Relaxed surfaces of Th2NiC2 (I4/mmm)

Miller indices refer to the conventional cell with roughly a = 3.8 Å, c = 12.4 Å. A slab's termination, or an adsorbate's site, needn't be the most stable one. Unless it was free, the lattice is the bulk crystal's, which may come from another functional.

A (110) slab (12 C, 6 Ni and 12 Th atoms), relaxed in r2SCAN:
30
Lattice="5.3429 0 0 -2.6714 6.1207 0 0 0 28.9772" pbc="T T F"
Th 2.671 1.834 7.894
C 0 1.92 7.94
C 2.671 4.201 7.94
Th 0 4.287 7.894
Ni 0 0 8.003
Ni 2.671 0 10.387
C 2.671 1.917 10.415
C 0 4.204 10.415
Th 0 1.766 10.512
Th 2.671 4.354 10.512
Ni 0 0 13.196
Th 2.671 1.779 13.153
C 0 1.912 13.174
C 2.671 4.208 13.174
Th 0 4.341 13.153
Ni 2.671 0 15.781
Th 0 1.779 15.824
C 2.671 1.912 15.803
C 0 4.208 15.803
Th 2.671 4.341 15.824
Th 2.671 1.766 18.465
Th 0 4.354 18.465
Ni 0 0 18.59
C 0 1.917 18.562
C 2.671 4.204 18.562
Ni 2.671 0 20.974
C 2.671 1.92 21.037
C 0 4.201 21.037
Th 0 1.834 21.083
Th 2.671 4.287 21.083
